Relaxed point defects in KCuHfSe3 (Pnma)

Each is one defect in a periodic cell, named by the atoms that it adds and removes. Nearby atoms may have rearranged, and its site needn't be the most stable one. Unless it was free, the lattice is the bulk crystal's, which may come from another functional.

One interstitial Cu atom (Cu13Hf12K12Se36, charge +1), loosely relaxed in r2SCAN:
73
Lattice="0 0 -10.3023 0 -11.6593 0 -14.8867 0 0" pbc="T T T"
K -4.02 -10.69 -9.935
Cu -13.77 -8.746 -9.887
K -4.022 -6.803 -9.936
K -4.032 -2.917 -9.928
Se -1.337 -8.743 -9.617
Se -1.369 -4.848 -9.608
Se -1.369 -0.986 -9.611
Cu -7.291 -8.744 -9.354
Cu -7.285 -4.857 -9.354
Cu -7.284 -0.971 -9.354
Se -8.764 -10.692 -9.042
Se -8.764 -6.796 -9.041
Se -8.759 -2.914 -9.04
Hf -14.707 -2.915 -8.47
Hf -14.763 -10.81 -8.419
Hf -14.766 -6.682 -8.417
Se -13.012 -4.849 -7.751
Se -13.016 -8.748 -7.663
Se -5.53 -8.745 -7.67
Se -5.528 -4.862 -7.665
Se -13.011 -0.989 -7.748
Se -5.528 -0.971 -7.665
Hf -7.23 -10.691 -6.962
Hf -7.23 -6.805 -6.961
Hf -7.227 -2.919 -6.963
Se -1.417 -10.712 -6.396
Se -1.412 -6.785 -6.391
Se -1.37 -2.918 -6.405
Cu -14.868 -8.752 -6.102
Cu -14.781 -4.857 -6.064
Cu -14.782 -0.978 -6.064
Se -8.772 -8.747 -5.862
Se -8.769 -4.859 -5.862
Se -8.768 -0.978 -5.862
K -11.36 -10.716 -5.469
K -11.36 -6.779 -5.469
K -11.372 -2.92 -5.474
K -3.527 -8.747 -4.791
K -3.521 -4.841 -4.778
K -3.521 -0.993 -4.776
Se -6.099 -10.689 -4.46
Se -6.098 -6.801 -4.46
Se -6.101 -2.915 -4.458
Cu -0.168 -10.705 -4.212
Cu -0.159 -6.791 -4.209
Cu -0.148 -2.915 -4.198
Se -13.575 -8.749 -3.946
Se -13.56 -4.859 -3.881
Se -13.561 -0.971 -3.879
Hf -7.628 -8.743 -3.362
Hf -7.631 -4.854 -3.356
Hf -7.631 -0.973 -3.356
Se -9.324 -10.696 -2.652
Se -9.324 -6.795 -2.653
Se -9.328 -2.916 -2.643
Se -1.919 -10.708 -2.52
Se -1.915 -6.788 -2.521
Se -1.906 -2.916 -2.512
Hf -0.265 -8.753 -1.944
Hf -0.216 -4.844 -1.812
Hf -0.218 -0.999 -1.812
Se -6.097 -8.745 -1.276
Se -6.094 -4.859 -1.277
Se -6.093 -0.971 -1.277
Cu -7.566 -10.69 -0.959
Cu -7.567 -6.8 -0.959
Cu -7.567 -2.915 -0.956
Se -13.465 -10.745 -0.767
Se -13.464 -6.751 -0.768
Se -13.566 -2.918 -0.688
K -10.716 -8.746 -0.453
K -10.844 -4.832 -0.367
K -10.844 -1 -0.368

One interstitial Hf atom (Cu12Hf13K12Se36, charge +4), loosely relaxed in r2SCAN:
73
Lattice="0 0 -10.3023 0 -11.6593 0 -14.8867 0 0" pbc="T T T"
K -3.888 -2.931 -10.012
K -3.845 -10.668 -9.941
K -3.847 -6.842 -9.944
Cu -7.424 -8.749 -9.497
Cu -7.239 -4.737 -9.509
Cu -7.239 -1.103 -9.509
Se -1.207 -8.756 -9.418
Se -1.332 -4.849 -9.441
Se -1.334 -1.006 -9.44
Se -8.898 -10.727 -9.151
Se -8.807 -2.921 -9.154
Se -8.903 -6.782 -9.143
Hf -14.648 -10.842 -8.472
Hf -14.645 -6.67 -8.468
Hf -14.589 -2.928 -8.354
Hf -10.051 -8.76 -8.065
Se -12.605 -8.759 -7.768
Se -5.684 -8.755 -7.77
Se -5.581 -4.87 -7.774
Se -5.576 -0.984 -7.778
Se -12.887 -4.858 -7.697
Se -12.889 -0.998 -7.698
Hf -7.316 -2.927 -7.031
Hf -7.161 -10.801 -6.936
Hf -7.163 -6.714 -6.935
Se -1.13 -10.642 -6.304
Se -1.132 -6.873 -6.303
Se -1.279 -2.929 -6.318
Cu -14.516 -8.757 -6.005
Cu -14.664 -4.857 -6.001
Cu -14.665 -1.002 -6.003
Se -8.911 -8.757 -5.869
Se -8.806 -4.88 -5.946
Se -8.81 -0.978 -5.947
K -11.467 -2.929 -5.425
K -11.533 -10.836 -5.233
K -11.531 -6.672 -5.235
K -3.311 -8.759 -4.761
K -3.334 -4.903 -4.74
K -3.334 -0.952 -4.746
Se -6.044 -2.928 -4.575
Se -6.075 -10.646 -4.542
Se -6.081 -6.864 -4.543
Cu -0.171 -2.922 -4.092
Cu -0.096 -10.715 -4.031
Cu -0.097 -6.79 -4.029
Se -13.506 -8.751 -3.733
Se -13.557 -4.824 -3.732
Se -13.557 -1.022 -3.733
Hf -7.582 -4.817 -3.453
Hf -7.582 -1.034 -3.457
Hf -7.584 -8.756 -3.3
Se -9.291 -2.928 -2.754
Se -9.249 -10.735 -2.74
Se -9.248 -6.781 -2.741
Se -1.905 -10.687 -2.411
Se -1.905 -6.826 -2.407
Se -1.928 -2.927 -2.409
Hf -0.232 -8.758 -1.664
Hf -0.229 -4.859 -1.687
Hf -0.231 -0.998 -1.687
Se -6.056 -0.96 -1.351
K -11.21 -8.76 -1.294
Se -6.097 -8.755 -1.253
Se -6.062 -4.893 -1.347
Cu -7.544 -2.921 -1.087
Cu -7.531 -10.725 -1.049
Cu -7.536 -6.788 -1.043
Se -13.537 -10.723 -0.61
Se -13.539 -6.795 -0.612
Se -13.59 -2.928 -0.588
K -11.01 -4.814 -0.534
K -11.009 -1.038 -0.54

Se in place of one K atom (Cu12Hf12K11Se37, charge +1), relaxed in r2SCAN:
72
Lattice="0 0 -10.3023 0 -11.6593 0 -14.8867 0 0" pbc="T T T"
K -4.064 -10.69 -9.939
K -4.048 -6.786 -9.917
K -4.047 -2.936 -9.918
Se -1.345 -4.858 -9.677
Se -1.397 -8.762 -9.587
Se -1.398 -0.952 -9.585
Cu -7.27 -8.738 -9.348
Cu -7.306 -4.857 -9.343
Cu -7.269 -0.977 -9.347
Se -8.739 -10.689 -9.03
Se -8.767 -6.81 -9.021
Se -8.766 -2.906 -9.021
Hf -14.663 -6.793 -8.572
Hf -14.662 -2.923 -8.574
Hf -14.618 -10.686 -8.488
Se -12.986 -4.861 -7.856
Se -13.003 -8.726 -7.826
Se -13.004 -0.993 -7.826
Se -5.512 -8.744 -7.661
Se -5.545 -4.862 -7.657
Se -5.512 -0.979 -7.66
Hf -7.227 -10.692 -6.935
Hf -7.229 -6.831 -6.933
Hf -7.228 -2.899 -6.934
Se -1.394 -6.802 -6.528
Se -1.393 -2.918 -6.53
Se -1.25 -10.689 -6.399
Cu -14.774 -4.857 -6.25
Cu -14.743 -8.657 -6.121
Cu -14.746 -1.063 -6.121
Se -8.75 -8.784 -5.852
Se -8.762 -4.862 -5.855
Se -8.749 -0.945 -5.852
K -11.292 -6.901 -5.638
K -11.292 -2.822 -5.639
K -3.514 -8.746 -4.858
K -3.556 -4.858 -4.857
K -3.514 -0.969 -4.859
Se -6.059 -10.689 -4.433
Se -6.085 -6.791 -4.434
Cu -0.291 -6.557 -4.368
Cu -0.291 -3.144 -4.369
Se -6.087 -2.927 -4.434
Cu -14.74 -10.688 -4.281
Se -12.225 -10.69 -4.063
Se -13.524 -4.853 -3.965
Se -13.573 -8.563 -3.937
Se -13.575 -1.153 -3.938
Hf -7.616 -8.744 -3.367
Hf -7.617 -0.972 -3.368
Hf -7.65 -4.859 -3.343
Se -9.274 -10.691 -2.624
Se -1.761 -10.683 -2.648
Se -9.331 -6.815 -2.642
Se -1.871 -6.816 -2.571
Se -9.331 -2.907 -2.643
Se -1.877 -2.887 -2.574
Hf -0.195 -4.845 -1.841
Hf -0.25 -8.729 -1.649
Hf -0.253 -0.971 -1.647
Se -6.084 -8.733 -1.271
Se -6.107 -4.858 -1.264
Se -6.085 -0.986 -1.272
Cu -7.534 -10.687 -0.919
Cu -7.573 -6.802 -0.948
Cu -7.574 -2.911 -0.949
Se -13.51 -6.797 -0.774
Se -13.507 -2.912 -0.77
Se -13.525 -10.685 -0.736
K -10.82 -8.767 -0.359
K -10.817 -4.86 -0.381
K -10.82 -0.952 -0.36

Se in place of one K atom (Cu12Hf12K11Se37, charge -1), loosely relaxed in r2SCAN:
72
Lattice="0 0 -10.3023 0 -11.6593 0 -14.8867 0 0" pbc="T T T"
K -3.966 -6.825 -9.892
K -3.958 -2.9 -9.851
K -3.986 -10.649 -9.764
Se -1.366 -8.746 -9.627
Se -1.371 -4.874 -9.625
Se -1.391 -0.965 -9.636
Cu -7.234 -8.652 -9.411
Cu -7.24 -4.854 -9.39
Cu -7.329 -0.973 -9.297
Se -8.708 -10.615 -9.212
Se -8.743 -6.773 -9.062
Se -8.765 -2.931 -8.999
Hf -14.71 -10.696 -8.507
Hf -14.704 -6.83 -8.509
Hf -14.747 -2.91 -8.527
Se -13.016 -8.765 -7.792
Se -13.027 -4.858 -7.802
Se -13.092 -1.005 -7.827
Se -5.46 -4.903 -7.691
Se -5.651 -8.836 -7.594
Se -5.644 -0.925 -7.586
Hf -7.117 -3.044 -7.049
Hf -7.22 -6.862 -6.948
Hf -7.649 -10.742 -6.84
Se -1.4 -10.682 -6.444
Se -1.38 -6.803 -6.434
Se -1.399 -2.926 -6.436
Se -10.191 -11.392 -6.292
Cu -14.783 -8.749 -6.122
Cu -14.789 -4.859 -6.119
Cu -14.813 -0.972 -6.117
Se -8.802 -8.544 -5.784
Se -8.75 -4.87 -5.843
Se -8.629 -1.322 -5.587
K -11.478 -6.876 -5.513
K -11.493 -2.831 -5.539
K -3.504 -8.745 -4.786
K -3.468 -4.832 -4.764
K -3.496 -0.944 -4.793
Se -6.169 -10.679 -4.466
Se -6.047 -6.75 -4.455
Se -6.128 -2.858 -4.468
Cu -0.206 -10.686 -4.22
Cu -0.167 -6.816 -4.204
Cu -0.185 -2.901 -4.203
Se -13.586 -8.771 -3.917
Se -13.58 -4.851 -3.911
Se -13.602 -0.95 -3.919
Hf -7.578 -8.706 -3.346
Hf -7.626 -4.842 -3.346
Hf -7.566 -0.917 -3.12
Se -9.255 -10.65 -2.609
Se -9.297 -6.769 -2.609
Se -1.951 -10.687 -2.513
Se -1.934 -6.797 -2.525
Se -9.277 -2.898 -2.494
Se -1.945 -2.918 -2.515
Hf -0.221 -8.752 -1.846
Hf -0.225 -4.858 -1.818
Hf -0.223 -0.97 -1.844
Se -5.973 -8.673 -1.316
Se -6.017 -4.827 -1.289
Se -5.976 -0.934 -1.157
Cu -7.451 -10.582 -0.976
Cu -7.515 -6.758 -0.959
Cu -7.475 -2.897 -0.867
Se -13.569 -10.694 -0.723
Se -13.559 -6.802 -0.72
Se -13.561 -2.915 -0.718
K -10.921 -8.729 -0.383
K -10.927 -4.859 -0.347
K -10.927 -0.933 -0.258

Se in place of one Cu atom (Cu11Hf12K12Se37, charge +1), loosely relaxed in r2SCAN:
72
Lattice="0 0 -10.3023 0 -11.6593 0 -14.8867 0 0" pbc="T T T"
K -3.973 -10.661 -9.962
K -3.984 -6.766 -9.971
K -3.992 -2.926 -9.933
Se -1.342 -1.024 -9.689
Se -1.309 -4.861 -9.571
Se -1.334 -8.662 -9.525
Cu -7.267 -8.739 -9.378
Cu -7.314 -4.858 -9.375
Cu -7.274 -0.966 -9.371
Se -8.743 -10.673 -9.065
Se -8.761 -6.807 -9.059
Se -8.764 -2.894 -9.059
Hf -14.661 -2.943 -8.579
Hf -14.505 -6.829 -8.53
Hf -14.801 -10.669 -8.435
Se -12.877 -8.711 -7.951
Se -12.911 -4.784 -7.81
Se -5.52 -8.72 -7.672
Se -5.547 -4.84 -7.684
Se -5.531 -0.962 -7.671
Se -13.132 -0.918 -7.679
Hf -7.214 -10.669 -6.972
Hf -7.232 -6.783 -6.966
Hf -7.232 -2.894 -6.966
Se -2.013 -11.349 -6.873
Se -1.161 -6.714 -6.351
Se -1.32 -3.049 -6.405
Se -0.714 -9.593 -6.035
Cu -14.6 -4.825 -6.039
Cu -0.086 -0.968 -6.039
Se -8.772 -8.731 -5.888
Se -8.788 -4.842 -5.888
Se -8.781 -0.943 -5.886
K -11.416 -10.616 -5.583
K -11.397 -6.794 -5.601
K -11.36 -2.87 -5.54
K -3.502 -4.874 -4.767
K -3.552 -8.699 -4.699
Se -6.112 -10.668 -4.462
Se -6.115 -6.781 -4.46
Se -6.127 -2.918 -4.465
K -3.607 -1.015 -4.394
Cu -14.885 -6.784 -4.2
Cu -0.119 -2.913 -4.216
Cu -14.775 -10.56 -4.001
Se -13.563 -0.948 -3.947
Se -13.465 -4.793 -3.836
Se -13.357 -8.636 -3.671
Hf -7.666 -8.729 -3.378
Hf -7.675 -4.849 -3.376
Hf -7.667 -0.959 -3.38
Se -9.343 -10.679 -2.647
Se -9.35 -6.791 -2.648
Se -9.35 -2.892 -2.643
Se -1.813 -10.626 -2.504
Se -1.812 -6.779 -2.519
Se -1.851 -2.92 -2.498
Hf -0.173 -4.835 -1.77
Hf -0.178 -0.946 -1.788
Hf -0.118 -8.69 -1.714
Se -6.094 -8.736 -1.302
Se -6.115 -4.851 -1.292
Se -6.09 -0.969 -1.304
Cu -7.556 -10.684 -0.978
Cu -7.57 -6.8 -0.971
Cu -7.566 -2.902 -0.97
Se -13.469 -6.724 -0.697
Se -13.482 -2.883 -0.721
Se -13.571 -10.695 -0.593
K -10.902 -8.736 -0.405
K -10.842 -4.829 -0.375
K -10.887 -0.925 -0.332

Se in place of one Hf atom (Cu12Hf11K12Se37, charge -2), relaxed in r2SCAN:
72
Lattice="0 0 -10.3023 0 -11.6593 0 -14.8867 0 0" pbc="T T T"
K -4.043 -6.632 -9.96
K -3.784 -10.679 -9.904
Se -1.606 -8.43 -9.857
K -3.894 -2.857 -9.928
Se -1.345 -4.756 -9.641
Se -1.218 -1.042 -9.57
Cu -7.307 -8.743 -9.345
Cu -7.314 -4.851 -9.337
Cu -7.311 -0.968 -9.344
Se -8.787 -10.677 -9.024
Se -8.781 -6.798 -9.024
Se -8.787 -2.908 -9.021
Se -14.738 -10.784 -8.577
Hf -14.848 -6.857 -8.617
Hf -14.456 -2.97 -8.442
Se -13.137 -8.724 -7.874
Se -12.986 -5.08 -7.826
Se -5.556 -8.734 -7.661
Se -5.558 -0.953 -7.66
Se -5.566 -4.831 -7.645
Se -12.583 -1.515 -7.598
Hf -7.255 -10.677 -6.935
Hf -7.242 -6.804 -6.937
Hf -7.261 -2.891 -6.934
Se -1.424 -6.789 -6.469
Se -1.195 -10.77 -6.396
Se -1.243 -2.955 -6.432
Cu -14.782 -8.662 -6.068
Cu -14.719 -4.934 -6.13
Cu -14.543 -1.13 -6.073
Se -8.783 -4.866 -5.85
K -11.608 -10.716 -5.773
Se -8.796 -8.741 -5.836
Se -8.79 -0.951 -5.826
K -11.518 -6.862 -5.569
K -11.356 -3.042 -5.246
K -3.366 -8.777 -4.871
K -3.35 -0.971 -4.879
K -3.413 -4.803 -4.838
Se -6.075 -10.669 -4.435
Se -6.075 -6.793 -4.432
Se -6.08 -2.889 -4.43
Cu -0.151 -6.793 -4.28
Cu -0.094 -10.737 -4.224
Cu -0.102 -2.9 -4.186
Se -13.557 -8.736 -3.876
Se -13.553 -4.873 -3.896
Se -13.458 -0.969 -3.809
Hf -7.624 -8.731 -3.325
Hf -7.63 -4.839 -3.345
Hf -7.623 -0.942 -3.325
Se -1.938 -6.697 -2.657
Se -9.317 -10.671 -2.609
Se -1.906 -10.697 -2.577
Se -9.318 -6.783 -2.614
Se -9.307 -2.893 -2.585
Se -1.896 -2.855 -2.536
Hf -0.306 -8.668 -1.818
Hf -0.226 -4.832 -1.812
Hf -0.168 -0.928 -1.784
Se -6.102 -4.826 -1.26
Se -6.081 -8.738 -1.245
Se -6.072 -0.95 -1.245
Cu -7.56 -10.682 -0.931
Cu -7.559 -6.794 -0.935
Cu -7.551 -2.886 -0.916
Se -13.573 -6.779 -0.775
Se -13.628 -10.604 -0.708
Se -13.51 -2.929 -0.743
K -11.031 -8.719 -0.312
K -10.976 -4.848 -0.295
K -11.047 -0.926 -0.244

Se in place of one Hf atom (Cu12Hf11K12Se37, charge -1, atomic moments summing to 0.7 μB), loosely relaxed in r2SCAN:
72
Lattice="0 0 -10.3023 0 -11.6593 0 -14.8867 0 0" pbc="T T T"
K -3.892 -10.68 -9.931
K -4.004 -6.726 -9.942
K -3.947 -2.877 -9.917
Se -1.479 -8.583 -9.748
Se -1.348 -4.803 -9.627
Se -1.26 -0.991 -9.606
Cu -7.311 -8.751 -9.342
Cu -7.315 -4.857 -9.334
Cu -7.315 -0.971 -9.341
Se -8.792 -10.685 -9.023
Se -8.784 -6.804 -9.022
Se -8.787 -2.914 -9.021
Se -14.745 -10.735 -8.631
Hf -14.772 -6.837 -8.561
Hf -14.546 -2.957 -8.46
Se -13.093 -8.741 -7.841
Se -12.97 -4.988 -7.807
Se -5.554 -8.735 -7.66
Se -12.794 -1.277 -7.708
Se -5.557 -0.957 -7.658
Se -5.558 -4.839 -7.649
Hf -7.254 -10.679 -6.937
Hf -7.245 -6.8 -6.937
Hf -7.258 -2.899 -6.937
Se -1.212 -10.729 -6.428
Se -1.4 -6.786 -6.449
Se -1.285 -2.947 -6.431
Cu -14.768 -8.653 -6.057
Cu -14.728 -4.909 -6.121
Cu -14.631 -1.082 -6.064
Se -8.789 -8.74 -5.823
Se -8.776 -4.856 -5.825
Se -8.782 -0.956 -5.815
K -11.512 -10.706 -5.697
K -11.454 -6.838 -5.542
K -11.391 -2.978 -5.413
K -3.416 -8.767 -4.862
K -3.4 -0.966 -4.876
K -3.454 -4.82 -4.798
Se -6.092 -10.673 -4.435
Se -6.086 -6.789 -4.435
Se -6.097 -2.891 -4.436
Cu -0.084 -10.705 -4.249
Cu -0.149 -6.801 -4.245
Cu -0.11 -2.901 -4.196
Se -13.519 -8.732 -3.876
Se -13.551 -4.869 -3.9
Se -13.469 -0.97 -3.84
Hf -7.625 -8.732 -3.321
Hf -7.625 -4.844 -3.326
Hf -7.628 -0.948 -3.318
Se -9.323 -10.671 -2.613
Se -1.885 -10.696 -2.593
Se -9.318 -6.787 -2.61
Se -1.919 -6.759 -2.581
Se -9.311 -2.899 -2.6
Se -1.892 -2.876 -2.529
Hf -0.241 -8.708 -1.834
Hf -0.204 -4.845 -1.812
Hf -0.169 -0.952 -1.824
Se -6.085 -8.748 -1.243
Se -6.089 -4.849 -1.246
Se -6.082 -0.963 -1.242
Cu -7.565 -10.688 -0.93
Cu -7.556 -6.802 -0.93
Cu -7.552 -2.906 -0.918
Se -13.56 -10.653 -0.743
Se -13.563 -6.776 -0.742
Se -13.528 -2.937 -0.725
K -10.977 -8.719 -0.319
K -10.93 -4.848 -0.333
K -10.98 -0.954 -0.294

Se in place of one Hf atom (Cu12Hf11K12Se37, charge +1, atomic moments summing to 0.8 μB), relaxed in r2SCAN:
72
Lattice="0 0 -10.3023 0 -11.6593 0 -14.8867 0 0" pbc="T T T"
K -3.983 -10.685 -9.956
K -3.992 -6.807 -9.933
K -3.991 -2.907 -9.925
Se -1.315 -8.774 -9.615
Se -1.359 -4.86 -9.584
Se -1.307 -0.94 -9.613
Cu -7.319 -8.749 -9.368
Cu -7.31 -4.862 -9.361
Cu -7.318 -0.975 -9.366
Se -8.78 -10.688 -9.033
Se -8.776 -6.798 -9.032
Se -8.774 -2.917 -9.031
Se -14.698 -10.693 -8.681
Hf -14.66 -6.799 -8.496
Hf -14.66 -2.938 -8.493
Se -13.041 -8.741 -7.791
Se -12.974 -4.858 -7.764
Se -13.049 -0.975 -7.804
Se -5.55 -8.741 -7.678
Se -5.547 -4.853 -7.665
Se -5.549 -0.963 -7.676
Hf -7.232 -10.678 -6.947
Hf -7.229 -6.796 -6.945
Hf -7.228 -2.904 -6.945
Se -1.223 -10.686 -6.415
Se -1.34 -6.779 -6.406
Se -1.344 -2.936 -6.41
Cu -14.748 -4.855 -6.069
Cu -14.75 -8.658 -6.016
Cu -14.754 -1.055 -6.017
Se -8.775 -8.745 -5.852
Se -8.769 -4.857 -5.853
Se -8.773 -0.967 -5.852
K -11.413 -10.688 -5.603
K -11.386 -6.8 -5.5
K -11.379 -2.913 -5.501
K -3.471 -8.756 -4.854
K -3.471 -0.959 -4.851
K -3.493 -4.858 -4.765
Se -6.103 -10.688 -4.449
Se -6.103 -6.807 -4.447
Se -6.102 -2.908 -4.449
Cu -0.063 -10.692 -4.275
Cu -0.12 -6.807 -4.194
Cu -0.12 -2.914 -4.199
Se -13.49 -8.733 -3.861
Se -13.547 -4.857 -3.878
Se -13.488 -0.981 -3.864
Hf -7.651 -8.756 -3.352
Hf -7.644 -4.865 -3.354
Hf -7.65 -0.974 -3.351
Se -9.337 -10.692 -2.631
Se -1.855 -10.684 -2.593
Se -9.325 -6.805 -2.628
Se -9.326 -2.919 -2.627
Se -1.894 -6.805 -2.509
Se -1.894 -2.903 -2.511
Hf -0.198 -8.727 -1.831
Hf -0.194 -4.852 -1.772
Hf -0.196 -0.979 -1.835
Se -6.105 -8.749 -1.266
Se -6.097 -4.859 -1.265
Se -6.103 -0.971 -1.265
Cu -7.572 -10.686 -0.937
Cu -7.562 -6.798 -0.933
Cu -7.562 -2.913 -0.932
Se -13.517 -10.688 -0.751
Se -13.543 -6.788 -0.698
Se -13.544 -2.927 -0.696
K -10.899 -4.857 -0.373
K -10.906 -8.731 -0.342
K -10.905 -0.986 -0.343

K in place of one Se atom (Cu12Hf12K13Se35, charge +1), loosely relaxed in r2SCAN:
72
Lattice="0 0 -10.3023 0 -11.6593 0 -14.8867 0 0" pbc="T T T"
K -4.025 -10.693 -10.287
K -3.952 -6.792 -9.967
K -3.951 -2.937 -9.964
Cu -7.241 -8.745 -9.465
Cu -7.255 -4.86 -9.457
Cu -7.241 -0.975 -9.467
Se -1.317 -8.843 -9.446
Se -1.329 -4.862 -9.408
Se -1.318 -0.88 -9.447
Se -8.717 -10.689 -9.171
Se -8.731 -6.808 -9.149
Se -8.731 -2.912 -9.15
Hf -14.432 -10.696 -8.63
Hf -14.692 -6.827 -8.329
Hf -14.688 -2.909 -8.33
Se -12.908 -8.719 -7.757
Se -5.504 -8.748 -7.759
Se -5.519 -4.862 -7.75
Se -5.507 -0.979 -7.759
Se -12.911 -1.009 -7.748
Se -13.044 -4.866 -7.624
Hf -7.229 -10.693 -7.07
Hf -7.229 -6.793 -7.056
Hf -7.231 -2.937 -7.057
K -2.877 -10.707 -6.999
Cu -14.7 -9.414 -6.186
Se -1.265 -7.049 -6.219
Se -1.263 -2.656 -6.22
Cu -14.716 -0.31 -6.186
Se -8.769 -8.754 -5.971
Se -8.788 -4.865 -5.957
Se -8.769 -0.973 -5.974
Cu -14.8 -4.848 -5.934
K -11.423 -10.693 -5.468
K -11.411 -6.819 -5.443
K -11.41 -2.908 -5.44
K -3.397 -4.851 -4.929
Se -6.056 -10.688 -4.577
Se -6.104 -6.781 -4.561
Se -6.105 -2.934 -4.563
Cu -0.208 -10.69 -4.156
K -3.556 -8.62 -4.209
K -3.564 -1.093 -4.188
Cu -0.116 -6.761 -4.042
Cu -0.111 -2.95 -4.042
Se -13.598 -8.751 -3.84
Se -13.588 -0.962 -3.832
Se -13.516 -4.859 -3.743
Hf -7.64 -8.738 -3.474
Hf -7.641 -0.978 -3.475
Hf -7.637 -4.857 -3.438
Se -9.309 -10.69 -2.735
Se -9.322 -6.811 -2.719
Se -9.323 -2.91 -2.717
Se -1.84 -10.686 -2.412
Se -1.848 -6.763 -2.334
Se -1.843 -2.952 -2.332
Hf -0.132 -8.71 -1.731
Hf -0.133 -0.993 -1.739
Hf -0.13 -4.857 -1.634
Se -6.069 -8.725 -1.406
Se -6.064 -4.862 -1.381
Se -6.069 -0.998 -1.407
Cu -7.527 -10.691 -1.082
Cu -7.545 -6.786 -1.054
Cu -7.543 -2.934 -1.054
Se -13.401 -10.689 -0.72
Se -13.526 -6.823 -0.546
Se -13.532 -2.896 -0.542
K -10.839 -8.724 -0.419
K -10.888 -4.859 -0.418
K -10.84 -0.994 -0.42

K in place of one Se atom (Cu12Hf12K13Se35, charge +3), loosely relaxed in r2SCAN:
72
Lattice="0 0 -10.3023 0 -11.6593 0 -14.8867 0 0" pbc="T T T"
K -4.057 -6.788 -9.995
K -4.056 -2.932 -9.993
Cu -7.236 -8.746 -9.513
Cu -7.233 -4.859 -9.501
Cu -7.232 -0.969 -9.51
Se -1.342 -8.859 -9.427
Se -1.388 -4.863 -9.433
Se -1.349 -0.864 -9.421
Se -8.712 -10.688 -9.221
Se -8.715 -6.8 -9.201
Se -8.71 -2.915 -9.199
Hf -14.379 -10.697 -8.871
Hf -14.752 -6.789 -8.342
Hf -14.75 -2.938 -8.348
Se -5.494 -8.751 -7.808
Se -5.502 -4.86 -7.781
Se -5.486 -0.961 -7.805
Se -13.022 -0.956 -7.658
Se -13.032 -8.782 -7.647
Se -13.097 -4.865 -7.604
Hf -7.225 -10.692 -7.123
Hf -7.213 -6.794 -7.114
Hf -7.206 -2.927 -7.113
K -2.944 -10.646 -6.935
Se -1.436 -6.919 -6.234
Se -1.439 -2.814 -6.245
Se -8.764 -8.755 -6.04
Se -8.756 -4.858 -6.033
Se -8.76 -0.969 -6.039
Cu -14.865 -4.858 -5.926
Cu -14.479 -1.421 -5.863
Cu -14.472 -8.303 -5.845
K -11.319 -10.697 -5.467
K -11.279 -6.771 -5.509
K -11.28 -2.955 -5.502
K -3.582 -4.864 -4.824
Se -6.082 -10.686 -4.626
Se -6.15 -6.784 -4.61
Se -6.145 -2.931 -4.608
K -3.699 -1.113 -4.068
K -3.721 -8.607 -4.009
Cu -0.184 -6.724 -4.002
Cu -0.19 -2.996 -4.009
Cu -14.609 -10.684 -3.706
Se -13.443 -8.658 -3.729
Se -13.533 -4.858 -3.743
Se -13.459 -1.059 -3.746
Hf -7.674 -8.736 -3.533
Hf -7.662 -4.856 -3.493
Hf -7.669 -0.976 -3.532
Se -9.33 -10.69 -2.78
Se -9.341 -6.805 -2.766
Se -9.34 -2.911 -2.766
Se -1.754 -10.692 -2.489
Se -1.86 -6.752 -2.292
Se -1.865 -2.97 -2.293
Hf -0.18 -8.641 -1.67
Hf -0.184 -1.086 -1.671
Hf -0.098 -4.864 -1.603
Se -6.089 -8.731 -1.469
Se -6.085 -0.992 -1.47
Se -6.075 -4.861 -1.447
Cu -7.543 -10.693 -1.131
Cu -7.548 -6.792 -1.108
Cu -7.548 -2.928 -1.108
Se -13.312 -10.698 -0.797
K -10.744 -8.707 -0.482
Se -13.509 -6.821 -0.503
K -10.81 -4.858 -0.479
Se -13.512 -2.907 -0.51
K -10.741 -1.014 -0.477
K -4.087 -10.693 0.001

K in place of one Se atom (Cu12Hf12K13Se35, charge +2, atomic moments summing to 0.6 μB), loosely relaxed in r2SCAN:
72
Lattice="0 0 -10.3023 0 -11.6593 0 -14.8867 0 0" pbc="T T T"
K -4.011 -6.791 -10
K -4.009 -2.929 -9.998
Cu -7.236 -8.746 -9.511
Cu -7.233 -4.859 -9.503
Cu -7.233 -0.969 -9.51
Se -1.353 -8.856 -9.425
Se -1.4 -4.862 -9.428
Se -1.356 -0.864 -9.422
Se -8.716 -10.688 -9.226
Se -8.717 -6.801 -9.205
Se -8.714 -2.915 -9.204
Hf -14.382 -10.695 -8.876
Hf -14.745 -6.789 -8.365
Hf -14.743 -2.932 -8.37
Se -5.495 -8.754 -7.811
Se -5.504 -4.86 -7.785
Se -5.489 -0.96 -7.809
Se -13.01 -0.951 -7.664
Se -13.03 -8.785 -7.641
Se -13.094 -4.864 -7.6
Hf -7.229 -10.692 -7.126
Hf -7.213 -6.795 -7.117
Hf -7.208 -2.927 -7.116
K -2.893 -10.649 -6.933
Se -1.445 -2.806 -6.259
Se -1.442 -6.921 -6.246
Se -8.769 -8.754 -6.039
Se -8.759 -4.86 -6.031
Se -8.765 -0.97 -6.038
Cu -14.864 -4.859 -5.925
Cu -14.48 -1.42 -5.876
Cu -14.482 -8.308 -5.847
K -11.37 -10.695 -5.456
K -11.321 -6.769 -5.506
K -11.32 -2.954 -5.503
K -3.522 -4.864 -4.742
Se -6.075 -10.687 -4.63
Se -6.137 -6.785 -4.616
Se -6.134 -2.931 -4.614
K -3.668 -1.115 -4.054
K -3.684 -8.606 -4.017
Cu -0.189 -6.719 -4.008
Cu -0.197 -3.003 -4.018
Cu -14.607 -10.686 -3.686
Se -13.451 -8.654 -3.725
Se -13.538 -4.857 -3.74
Se -13.467 -1.065 -3.748
Hf -7.667 -8.737 -3.534
Hf -7.654 -4.857 -3.495
Hf -7.663 -0.977 -3.533
Se -9.325 -10.69 -2.779
Se -9.335 -6.806 -2.767
Se -9.334 -2.912 -2.767
Se -1.773 -10.692 -2.5
Se -1.877 -6.743 -2.305
Se -1.879 -2.978 -2.305
Hf -0.191 -8.626 -1.653
Hf -0.19 -1.097 -1.658
Hf -0.11 -4.863 -1.576
Se -6.084 -8.73 -1.466
Se -6.081 -0.994 -1.467
Se -6.067 -4.861 -1.445
Cu -7.538 -10.694 -1.136
Cu -7.545 -6.788 -1.11
Cu -7.546 -2.932 -1.11
Se -13.324 -10.699 -0.797
K -10.788 -8.706 -0.476
Se -13.494 -6.817 -0.495
K -10.843 -4.859 -0.476
Se -13.494 -2.911 -0.503
K -10.784 -1.016 -0.472
K -4.049 -10.693 -0.021
